Relaxed structures: F-43m BeTe(110) on I4/mmm K2HgO2(101)

6 cells of BeTe(110) on 5 of K2HgO2(101), with [1-14] along [1-5-1]; the film is strained by +4.9% and −1.4% in the plane and −0.8% along its normal. The learned potential PET-MAD placed the film on the substrate, for up to three pairs of terminations. DFT then relaxed up to 6 Å on each side of the interface, with the rest of the substrate held and the rest of the film rigid, and the same atoms of each slab alone.

The interface (60 Be, 25 Hg, 50 K, 50 O and 60 Te atoms), relaxed in r2SCAN+rVV10:
245
Lattice="-9.6399 -7.2549 0 9.6399 -7.2549 0 0 0 51.2" pbc="T T F"
K -5.792 -7.337 6.559
K -1.936 -7.337 6.559
K 1.92 -7.337 6.559
K 5.776 -7.337 6.559
K -0.008 -0.082 6.559
O 0.006 -12.246 7.368
O -5.778 -4.991 7.368
O -1.922 -4.991 7.368
O 1.934 -4.991 7.368
O 5.79 -4.991 7.368
Hg -3.854 -10.325 7.662
Hg 0.002 -10.325 7.662
Hg 3.858 -10.325 7.662
Hg -1.926 -3.07 7.662
Hg 1.93 -3.07 7.662
O -7.721 -8.368 8.035
O -3.865 -8.368 8.035
O -0.009 -8.368 8.035
O 3.847 -8.368 8.035
O 7.703 -8.368 8.035
K -7.71 -5.863 8.983
K -3.854 -5.863 8.983
K 0.002 -5.863 8.983
K 3.858 -5.863 8.983
K 7.714 -5.863 8.983
K -5.785 -8.596 10.161
K -1.929 -8.596 10.161
K 1.927 -8.596 10.161
K 5.782 -8.596 10.161
K -0.001 -1.341 10.161
O -0.003 -13.348 10.934
O -5.786 -6.093 10.934
O -1.93 -6.093 10.934
O 1.925 -6.093 10.934
O 5.781 -6.093 10.934
Hg -3.856 -11.436 11.421
Hg 0 -11.436 11.421
Hg 3.856 -11.436 11.421
Hg -1.928 -4.181 11.421
Hg 1.928 -4.181 11.421
O -3.856 -9.521 11.949
O 0 -9.521 11.949
O 3.856 -9.521 11.949
O -1.928 -2.266 11.949
O 1.928 -2.266 11.949
K -7.712 -6.985 12.648
K -3.856 -6.985 12.648
K 0 -6.985 12.648
K 3.856 -6.985 12.648
K 7.712 -6.985 12.648
K -5.784 -9.656 13.912
K -1.928 -9.656 13.912
K 1.928 -9.656 13.912
K 5.784 -9.656 13.912
K 0 -2.401 13.912
O 0 -14.375 14.611
O -5.784 -7.12 14.611
O -1.928 -7.12 14.611
O 1.928 -7.12 14.611
O 5.784 -7.12 14.611
Hg 0 -12.46 15.138
Hg -5.784 -5.205 15.138
Hg -1.928 -5.205 15.138
Hg 1.928 -5.205 15.138
Hg 5.784 -5.205 15.138
O -3.856 -10.546 15.666
O 0 -10.546 15.666
O 3.856 -10.546 15.666
O -1.928 -3.291 15.666
O 1.928 -3.291 15.666
K -7.712 -8.01 16.365
K -3.856 -8.01 16.365
K 0 -8.01 16.365
K 3.856 -8.01 16.365
K 7.712 -8.01 16.365
K -1.928 -10.681 17.629
K 1.928 -10.681 17.629
K -3.856 -3.426 17.629
K 0 -3.426 17.629
K 3.856 -3.426 17.629
O -5.784 -8.145 18.328
O -1.928 -8.145 18.328
O 1.928 -8.145 18.328
O 5.784 -8.145 18.328
O 0 -0.89 18.328
Hg -0.004 -13.494 18.825
Hg -5.782 -6.242 18.828
Hg -1.93 -6.24 18.814
Hg 1.928 -6.24 18.824
Hg 5.786 -6.24 18.822
O -3.856 -11.592 19.325
O -0.002 -11.591 19.328
O 3.858 -11.595 19.341
O -1.932 -4.338 19.312
O 1.928 -4.337 19.328
K -3.852 -9.077 20.128
K -0.007 -9.073 20.115
K 3.857 -9.06 20.084
K -1.925 -1.825 20.101
K 1.924 -1.811 20.092
K 1.925 -11.854 21.282
K -1.943 -11.821 21.293
K -3.837 -4.592 21.274
K -0.016 -4.589 21.266
K 3.862 -4.58 21.284
O 1.906 -9.273 22.148
O -5.762 -9.282 22.179
O 5.858 -9.287 22.174
O -0.06 -2.047 22.165
O -1.948 -9.326 22.281
Hg -1.933 -7.37 22.63
Hg -5.765 -7.343 22.614
Hg 1.911 -7.33 22.58
Hg 5.82 -7.343 22.584
Hg -0.041 -0.097 22.561
O -0.012 -12.691 22.887
O -1.925 -5.443 22.893
O 1.925 -5.415 22.925
O 5.77 -5.43 22.927
O -5.77 -5.431 22.972
K 3.889 -10.27 23.487
K 1.89 -3.015 23.525
K 0.034 -10.346 23.643
K -3.9 -10.342 23.734
K -1.923 -3.108 23.7
Te -3.365 -5.78 26.53
Te 6.311 -5.799 26.54
Te -0.156 -8.216 26.602
Te -0.127 -0.997 26.57
Te 3.012 -10.664 26.712
Te 3.092 -3.417 26.693
Be -5.642 -5.558 27.143
Be -2.436 -7.887 27.198
Be 7.235 -7.912 27.196
Be 4.041 -5.57 27.168
Be 0.745 -10.335 27.291
Be 0.8 -3.109 27.251
Be -2.672 -11.922 28.631
Be -9.065 -7.073 28.636
Be 0.578 -7.057 28.649
Be -2.669 -4.66 28.614
Te -0.24 -11.944 28.718
Be -5.842 -9.459 28.692
Te -3.415 -9.491 28.689
Be 3.789 -9.459 28.689
Te 6.221 -9.496 28.681
Te -6.636 -7.086 28.692
Te 3.009 -7.083 28.699
Te -0.227 -4.679 28.705
Be 0.572 -10.674 30.692
Te 3.01 -10.691 30.683
Te -0.2 -8.27 30.667
Be 6.998 -8.252 30.681
Be -2.637 -8.248 30.685
Te 6.215 -5.853 30.67
Be -5.854 -5.835 30.684
Te -3.42 -5.85 30.662
Be 3.784 -5.832 30.69
Be 0.569 -3.416 30.688
Te 3.007 -3.434 30.682
Te -0.204 -1.016 30.662
Be -2.644 -11.883 32.653
Te -0.21 -11.904 32.653
Be -5.857 -9.464 32.653
Te -3.423 -9.485 32.653
Be 3.783 -9.464 32.653
Te 6.217 -9.485 32.653
Te -6.636 -7.067 32.653
Te 3.003 -7.067 32.653
Be -9.07 -7.046 32.653
Be 0.57 -7.046 32.653
Be -2.644 -4.628 32.653
Te -0.21 -4.649 32.653
Be 0.57 -10.674 34.634
Te 3.003 -10.694 34.633
Be -2.643 -8.255 34.634
Te -0.21 -8.276 34.633
Be 6.996 -8.255 34.634
Te -3.423 -5.858 34.633
Te 6.217 -5.858 34.633
Be -5.857 -5.837 34.634
Be 3.783 -5.837 34.634
Be 0.57 -3.419 34.634
Te 3.003 -3.44 34.633
Te -0.21 -1.021 34.633
Be -2.644 -11.883 36.614
Te -0.21 -11.904 36.614
Be -5.857 -9.464 36.614
Te -3.423 -9.485 36.614
Be 3.783 -9.464 36.614
Te 6.217 -9.485 36.614
Te -6.636 -7.067 36.614
Te 3.003 -7.067 36.614
Be -9.07 -7.046 36.614
Be 0.57 -7.046 36.614
Be -2.644 -4.628 36.614
Te -0.21 -4.649 36.614
Be 0.57 -10.674 38.595
Te 3.003 -10.694 38.595
Be -2.643 -8.255 38.595
Te -0.21 -8.276 38.595
Be 6.996 -8.255 38.595
Te -3.423 -5.858 38.595
Te 6.217 -5.858 38.595
Be -5.857 -5.837 38.595
Be 3.783 -5.837 38.595
Be 0.57 -3.419 38.595
Te 3.003 -3.44 38.595
Te -0.21 -1.021 38.595
Be -2.639 -11.871 40.552
Te -0.204 -11.892 40.571
Be -5.852 -9.453 40.552
Te -3.418 -9.474 40.571
Be 3.788 -9.453 40.552
Te 6.222 -9.474 40.571
Te -6.631 -7.056 40.571
Te 3.009 -7.056 40.571
Be -9.065 -7.035 40.552
Be 0.575 -7.035 40.552
Be -2.639 -4.617 40.552
Te -0.204 -4.637 40.571
Te 3.003 -10.697 42.531
Te -0.211 -8.279 42.531
Te -3.424 -5.861 42.531
Te 6.216 -5.861 42.531
Te 3.003 -3.443 42.531
Te -0.211 -1.024 42.531
Be 0.568 -10.678 42.594
Be -2.645 -8.26 42.594
Be 6.995 -8.26 42.594
Be -5.858 -5.842 42.594
Be 3.782 -5.842 42.594
Be 0.568 -3.424 42.594
Be -2.403 -11.54 44.006
Be -5.616 -9.122 44.006
Be 4.024 -9.122 44.006
Be -8.829 -6.704 44.006
Be 0.81 -6.704 44.006
Be -2.403 -4.285 44.006
Te -0.137 -11.844 44.635
Te -3.35 -9.426 44.635
Te 6.29 -9.426 44.635
Te -6.564 -7.007 44.635
Te 3.076 -7.007 44.635
Te -0.137 -4.589 44.635

The strained slab of F-43m BeTe(110) alone (60 Be and 60 Te atoms), relaxed in r2SCAN+rVV10:
120
Lattice="-9.6399 -7.2549 0 9.6399 -7.2549 0 0 0 32" pbc="T T F"
Te 3.069 -10.634 6.992
Te -0.143 -8.218 6.991
Te -3.357 -5.801 6.989
Te 6.283 -5.797 6.992
Te 3.069 -3.379 6.99
Te -0.143 -0.961 6.991
Be 0.803 -10.332 7.618
Be -2.41 -7.914 7.616
Be 7.229 -7.91 7.618
Be -5.625 -5.492 7.618
Be 4.016 -5.493 7.618
Be 0.804 -3.074 7.617
Be -2.652 -11.886 9.029
Be -5.867 -9.467 9.027
Be 3.777 -9.468 9.027
Be 0.561 -7.05 9.028
Be -9.079 -7.05 9.028
Be -2.651 -4.631 9.027
Te -0.216 -11.91 9.089
Te -3.431 -9.491 9.087
Te 6.212 -9.49 9.089
Te -6.644 -7.071 9.088
Te 2.998 -7.072 9.089
Te -0.215 -4.653 9.088
Te -3.421 -5.85 11.05
Be 0.569 -10.666 11.069
Te 3.006 -10.685 11.051
Te -0.206 -8.268 11.053
Be -2.644 -8.248 11.068
Be 6.997 -8.249 11.068
Te 6.221 -5.851 11.053
Be -5.858 -5.829 11.069
Be 3.784 -5.829 11.069
Be 0.571 -3.412 11.068
Te 3.008 -3.431 11.05
Te -0.206 -1.014 11.052
Be -2.646 -11.883 13.029
Te -0.212 -11.904 13.028
Be -5.859 -9.465 13.029
Te -3.425 -9.486 13.028
Be 3.781 -9.465 13.029
Te 6.215 -9.486 13.028
Te -6.639 -7.068 13.028
Te 3.001 -7.068 13.028
Be -9.072 -7.047 13.029
Be 0.568 -7.047 13.029
Be -2.646 -4.629 13.029
Te -0.212 -4.649 13.028
Be 0.568 -10.674 15.01
Te 3.001 -10.695 15.009
Be -2.646 -8.256 15.01
Te -0.212 -8.277 15.009
Be 6.994 -8.256 15.01
Te -3.425 -5.859 15.009
Te 6.215 -5.859 15.009
Be -5.859 -5.838 15.01
Be 3.781 -5.838 15.01
Be 0.568 -3.419 15.01
Te 3.001 -3.44 15.009
Te -0.212 -1.022 15.009
Be -2.646 -11.883 16.991
Te -0.212 -11.904 16.99
Be -5.859 -9.465 16.991
Te -3.425 -9.486 16.99
Be 3.781 -9.465 16.991
Te 6.215 -9.486 16.99
Te -6.639 -7.068 16.99
Te 3.001 -7.068 16.99
Be -9.072 -7.047 16.991
Be 0.568 -7.047 16.991
Be -2.646 -4.629 16.991
Te -0.212 -4.649 16.99
Be 0.568 -10.674 18.971
Te 3.001 -10.695 18.971
Be -2.646 -8.256 18.971
Te -0.212 -8.277 18.971
Be 6.994 -8.256 18.971
Te -3.425 -5.859 18.971
Te 6.215 -5.859 18.971
Be -5.859 -5.838 18.971
Be 3.781 -5.838 18.971
Be 0.568 -3.419 18.971
Te 3.001 -3.44 18.971
Te -0.212 -1.022 18.971
Be -2.641 -11.872 20.928
Te -0.206 -11.893 20.947
Be -5.854 -9.454 20.928
Te -3.42 -9.474 20.947
Be 3.786 -9.454 20.928
Te 6.22 -9.474 20.947
Te -6.633 -7.056 20.947
Te 3.007 -7.056 20.947
Be -9.067 -7.036 20.928
Be 0.572 -7.035 20.928
Be -2.641 -4.617 20.928
Te -0.206 -4.638 20.947
Te 3 -10.698 22.907
Te -0.213 -8.28 22.907
Te -3.426 -5.861 22.907
Te 6.214 -5.861 22.907
Te 3.001 -3.443 22.907
Te -0.213 -1.025 22.907
Be 0.566 -10.679 22.97
Be -2.647 -8.261 22.97
Be 6.993 -8.261 22.97
Be -5.86 -5.842 22.97
Be 3.78 -5.842 22.97
Be 0.566 -3.424 22.97
Be -2.405 -11.541 24.382
Be -5.618 -9.123 24.382
Be 4.022 -9.123 24.382
Be -8.832 -6.704 24.382
Be 0.808 -6.704 24.382
Be -2.405 -4.286 24.382
Te -0.139 -11.845 25.011
Te -3.352 -9.426 25.011
Te 6.288 -9.426 25.011
Te -6.566 -7.008 25.011
Te 3.074 -7.008 25.011
Te -0.139 -4.59 25.011
